Relaxed point defects in Cu2InAlSeS3 (P1)

Each is one defect in a periodic cell, named by the atoms that it adds and removes. Nearby atoms may have rearranged, and its site needn't be the most stable one. Unless it was free, the lattice is the bulk crystal's, which may come from another functional.

Ni in place of one In atom (Al6Cu12In5NiS18Se6, charge -1, atomic moments summing to 1.8 μB), loosely relaxed in r2SCAN:
48
Lattice="8.2124 -2.7113 5.4704 8.2123 2.72 -5.4722 2.6936 8.2472 5.4684" pbc="T T T"
Ni 11.01 2.811 -2.885
Se 9.507 1.486 -1.484
Se 3.936 1.34 -1.355
S 12.194 4.131 -1.438
Se 9.364 6.83 -1.37
S 6.859 4.242 -1.345
Cu 10.893 0.073 -0.076
Al 8.151 2.84 -0.088
Al 13.494 2.867 -0.1
Cu 5.466 5.481 0.008
Cu 10.97 5.463 -0.04
Cu 0.08 0.063 0.085
S 12.178 1.539 1.223
S 6.747 1.557 1.205
S 4.049 4.098 1.229
S 9.53 4.102 1.236
S 14.962 4.075 1.193
S 6.698 7.036 1.227
S 12.158 7.025 1.214
S 9.498 9.587 1.221
S 1.375 1.456 1.377
Cu 16.28 2.713 2.515
Cu 5.236 2.673 2.619
Cu 10.76 2.721 2.603
In 13.616 5.599 2.632
Cu 10.814 8.279 2.636
In 8.154 0.122 2.659
In 13.641 0.136 2.655
In 8.13 5.578 2.659
Se 6.689 -1.386 4.149
Se 6.616 4.092 4.109
Se 12.112 4.111 4.118
S 4.092 7.009 4.133
S 9.563 7.009 4.115
S 15.034 7.004 4.117
S 9.594 1.479 4.171
Al 10.805 5.637 5.424
Al 16.286 5.634 5.427
Al 10.818 0.075 5.505
Cu 8.183 2.773 5.474
Al 5.351 5.64 5.463
Cu 8.146 8.223 5.513
S 9.436 4.324 6.691
S 6.707 6.893 6.733
S 12.24 6.893 6.666
Cu 13.483 5.535 8.045
Cu 8.012 5.554 8.043
In 10.889 2.885 8.134

Ni in place of one In atom (Al6Cu12In5NiS18Se6, charge +1, atomic moments summing to 1.8 μB), loosely relaxed in r2SCAN:
48
Lattice="8.2124 -2.7113 5.4704 8.2123 2.72 -5.4722 2.6936 8.2472 5.4684" pbc="T T T"
Cu 8.256 2.77 -5.409
Ni 10.937 2.884 -2.832
Se 9.53 1.452 -1.5
Se 3.944 1.316 -1.355
S 12.234 4.113 -1.441
Se 9.377 6.808 -1.388
S 6.858 4.229 -1.349
Cu 10.896 0.062 -0.072
Al 8.147 2.836 -0.085
Al 13.527 2.829 -0.077
Cu 10.973 5.452 -0.067
Cu 5.465 5.478 0.005
Cu 5.422 -0.031 0.081
S 12.169 1.53 1.227
S 6.738 1.557 1.214
S 4.058 4.092 1.234
S 9.544 4.089 1.229
S 14.996 4.056 1.198
S 6.689 7.038 1.214
S 12.164 7.006 1.2
S 9.521 9.562 1.22
S 1.366 1.417 1.339
Cu 16.3 2.68 2.53
In 13.644 0.112 2.643
Cu 10.765 2.724 2.617
In 8.135 5.591 2.636
In 13.629 5.576 2.633
Cu 10.815 8.247 2.645
In 8.174 0.13 2.654
Cu 5.255 2.718 2.655
Se 6.7 -1.399 4.129
Se 6.629 4.117 4.137
Se 12.115 4.104 4.117
S 4.085 7.022 4.117
S 9.543 7.03 4.135
S 15.043 7.007 4.098
S 9.592 1.489 4.177
Al 10.805 5.639 5.417
Al 16.288 5.621 5.408
Al 10.838 0.08 5.477
Cu 8.181 2.786 5.481
Al 5.333 5.673 5.469
S 9.407 4.352 6.691
S 12.252 6.898 6.655
S 6.64 6.983 6.814
Cu 13.484 5.548 8.046
Cu 7.986 5.607 8.03
In 10.873 2.901 8.108

Ni in place of one In atom (Al6Cu12In5NiS18Se6, charge +3, atomic moments summing to 1.8 μB), loosely relaxed in r2SCAN:
48
Lattice="8.2124 -2.7113 5.4704 8.2123 2.72 -5.4722 2.6936 8.2472 5.4684" pbc="T T T"
Cu 8.24 2.78 -5.404
Ni 10.932 2.871 -2.831
Se 9.54 1.442 -1.504
S 12.213 4.119 -1.46
Se 9.375 6.795 -1.393
Se 3.952 1.298 -1.35
S 6.858 4.234 -1.342
Cu 10.897 0.059 -0.068
Al 8.155 2.839 -0.084
Al 13.517 2.824 -0.088
Cu 10.972 5.47 -0.079
Cu 5.424 -0.018 0.09
S 12.169 1.518 1.227
S 6.739 1.554 1.212
S 4.068 4.085 1.233
S 9.564 4.092 1.231
S 14.994 4.051 1.192
S 6.683 7.047 1.194
S 12.15 7.005 1.2
S 9.531 9.56 1.219
S 1.355 1.401 1.357
Cu 16.295 2.685 2.525
In 13.649 0.102 2.644
Cu 10.77 2.719 2.622
In 8.134 5.587 2.629
In 13.624 5.579 2.622
In 8.186 0.133 2.655
Cu 5.267 2.722 2.664
Cu 10.814 8.255 2.655
Se 6.707 -1.399 4.124
Se 6.63 4.11 4.141
Se 12.11 4.09 4.123
S 4.079 7.034 4.122
S 9.535 7.037 4.13
S 15.04 7.02 4.084
S 9.607 1.493 4.198
Al 10.792 5.644 5.417
Al 16.296 5.631 5.387
Al 10.842 0.063 5.489
Cu 8.173 2.784 5.486
Cu 13.663 2.789 5.473
Al 5.321 5.669 5.468
S 9.396 4.35 6.691
S 12.267 6.889 6.656
S 6.642 6.994 6.821
Cu 7.993 5.618 8.024
In 10.873 2.9 8.112
Cu 13.505 5.544 8.058

Ni in place of one In atom (Al6Cu12In5NiS18Se6, charge -3), relaxed in r2SCAN:
48
Lattice="8.2124 -2.7113 5.4704 8.2123 2.72 -5.4722 2.6936 8.2472 5.4684" pbc="T T T"
Ni 11.056 3.013 -2.963
Se 9.595 1.534 -1.526
S 12.199 4.121 -1.438
Se 9.386 6.825 -1.36
Se 3.947 1.348 -1.349
S 6.897 4.23 -1.336
Cu 10.879 0.101 -0.077
Al 8.201 2.766 -0.124
Al 13.501 2.93 -0.121
Cu 0.072 0.07 0.045
Cu 5.484 5.478 -0.005
Cu 11.01 5.453 -0.024
S 6.754 1.541 1.197
S 12.21 1.56 1.21
S 4.07 4.074 1.202
S 9.535 4.097 1.216
S 15.007 4.075 1.217
S 6.719 7.032 1.228
S 12.139 7.079 1.206
S 9.506 9.59 1.216
S 1.372 1.438 1.331
Cu 16.316 2.692 2.519
Cu 5.206 2.578 2.55
Cu 10.79 2.744 2.589
In 13.629 5.649 2.582
In 8.149 0.126 2.672
In 13.652 0.147 2.657
In 8.145 5.551 2.682
Cu 10.845 8.349 2.664
Se 6.654 -1.375 4.126
S 9.612 1.507 4.147
Se 6.573 4.106 4.11
Se 12.136 4.142 4.114
S 4.086 7.005 4.129
S 9.577 7.022 4.11
S 15.038 7.01 4.135
Al 10.8 5.648 5.427
Al 16.301 5.635 5.423
Al 10.789 0.054 5.518
Cu 8.178 2.795 5.452
Al 5.392 5.708 5.515
Cu 8.135 8.184 5.539
S 9.411 4.354 6.693
S 12.241 6.879 6.682
S 6.631 7.01 6.809
Cu 7.931 5.588 7.994
In 10.901 2.879 8.099
Cu 13.502 5.525 8.058

Ni in place of one In atom (Al6Cu12In5NiS18Se6, charge -2, atomic moments summing to 1 μB), loosely relaxed in r2SCAN:
48
Lattice="8.2124 -2.7113 5.4704 8.2123 2.72 -5.4722 2.6936 8.2472 5.4684" pbc="T T T"
Ni 11.001 2.904 -2.886
Se 9.562 1.514 -1.492
Se 3.943 1.353 -1.358
S 12.208 4.118 -1.423
Se 9.384 6.83 -1.363
S 6.883 4.248 -1.349
Cu 10.898 0.085 -0.071
Al 8.185 2.824 -0.112
Al 13.512 2.896 -0.112
Cu 0.078 0.065 0.042
Cu 5.476 5.481 0
Cu 11.007 5.465 -0.029
S 6.752 1.568 1.186
S 12.202 1.554 1.218
S 4.055 4.085 1.207
S 9.54 4.115 1.223
S 14.987 4.089 1.2
S 6.713 7.04 1.223
S 12.166 7.06 1.213
S 9.511 9.595 1.216
S 1.358 1.467 1.319
Cu 16.3 2.715 2.514
Cu 5.228 2.639 2.602
Cu 10.785 2.746 2.587
In 13.631 5.628 2.611
Cu 10.838 8.321 2.649
In 8.139 0.128 2.654
In 13.654 0.146 2.653
In 8.144 5.578 2.671
Se 6.67 -1.377 4.12
S 9.597 1.505 4.133
Se 6.598 4.11 4.109
Se 12.132 4.136 4.11
S 4.093 7.01 4.117
S 9.573 7.029 4.117
S 15.042 7.01 4.125
Al 10.809 5.648 5.422
Al 16.302 5.641 5.422
Al 10.785 0.078 5.487
Cu 8.186 2.787 5.456
Al 5.378 5.692 5.486
Cu 8.131 8.204 5.532
S 9.441 4.332 6.687
S 12.241 6.895 6.671
S 6.67 6.944 6.785
Cu 13.496 5.538 8.045
Cu 7.976 5.554 8.01
In 10.9 2.876 8.115

Ni in place of one In atom (Al6Cu12In5NiS18Se6, atomic moments summing to 2.7 μB), loosely relaxed in r2SCAN:
48
Lattice="8.2124 -2.7113 5.4704 8.2123 2.72 -5.4722 2.6936 8.2472 5.4684" pbc="T T T"
Ni 10.936 2.883 -2.825
Se 9.519 1.451 -1.494
Se 3.94 1.327 -1.358
S 12.248 4.121 -1.444
S 6.861 4.227 -1.354
Se 9.372 6.812 -1.382
Cu 10.906 0.055 -0.072
Al 8.148 2.831 -0.089
Al 13.525 2.843 -0.077
Cu 10.977 5.451 -0.065
Cu 5.47 5.479 -0.002
Cu 0.05 0.053 0.061
S 12.173 1.535 1.221
S 6.741 1.556 1.208
S 4.054 4.1 1.23
S 9.536 4.09 1.225
S 14.988 4.063 1.203
S 6.697 7.033 1.216
S 12.168 7.004 1.205
S 9.512 9.568 1.22
S 1.372 1.427 1.332
Cu 16.297 2.679 2.516
In 13.639 0.118 2.647
Cu 5.266 2.709 2.63
Cu 10.761 2.719 2.605
In 8.134 5.584 2.645
In 13.622 5.576 2.645
Cu 10.81 8.248 2.633
In 8.17 0.13 2.658
Se 6.694 -1.391 4.133
Se 6.621 4.122 4.141
Se 12.107 4.108 4.12
S 4.092 7.019 4.123
S 9.544 7.02 4.134
S 15.046 7.002 4.103
S 9.593 1.488 4.175
Al 10.801 5.638 5.423
Al 16.288 5.622 5.417
Al 10.839 0.085 5.48
Cu 8.185 2.782 5.479
Al 5.336 5.674 5.482
Cu 8.117 8.21 5.544
S 9.415 4.344 6.697
S 12.242 6.895 6.66
S 6.638 6.981 6.815
Cu 13.486 5.539 8.034
Cu 7.989 5.598 8.022
In 10.881 2.898 8.122

Ni in place of one In atom (Al6Cu12In5NiS18Se6, charge +2, atomic moments summing to 0.9 μB), loosely relaxed in r2SCAN:
48
Lattice="8.2124 -2.7113 5.4704 8.2123 2.72 -5.4722 2.6936 8.2472 5.4684" pbc="T T T"
Cu 8.249 2.773 -5.403
Ni 10.936 2.874 -2.818
Se 9.535 1.444 -1.496
S 12.23 4.111 -1.446
Se 9.378 6.799 -1.388
Se 3.948 1.305 -1.345
S 6.856 4.23 -1.348
Cu 10.901 0.055 -0.072
Al 8.149 2.84 -0.082
Al 13.53 2.821 -0.077
Cu 10.971 5.453 -0.072
Cu 5.457 5.482 0.005
Cu 5.418 -0.024 0.097
S 12.166 1.522 1.225
S 6.738 1.556 1.215
S 4.07 4.089 1.246
S 9.555 4.084 1.235
S 15.003 4.051 1.196
S 6.689 7.034 1.212
S 12.159 6.998 1.203
S 9.53 9.558 1.225
S 1.363 1.399 1.357
Cu 16.302 2.68 2.529
In 13.646 0.104 2.646
Cu 10.771 2.719 2.624
In 8.141 5.587 2.638
In 13.634 5.574 2.633
In 8.182 0.135 2.661
Cu 5.264 2.725 2.673
Cu 10.817 8.247 2.656
Se 6.71 -1.403 4.131
Se 6.631 4.115 4.146
Se 12.115 4.099 4.12
S 4.088 7.026 4.122
S 9.542 7.034 4.14
S 15.053 7.01 4.092
S 9.604 1.487 4.195
Al 10.809 5.641 5.419
Al 16.293 5.618 5.405
Al 10.846 0.069 5.495
Cu 8.181 2.791 5.487
Al 5.326 5.668 5.476
S 9.41 4.348 6.695
S 12.263 6.9 6.662
S 6.641 6.986 6.827
Cu 8.001 5.61 8.03
In 10.876 2.899 8.12
Cu 13.494 5.547 8.051
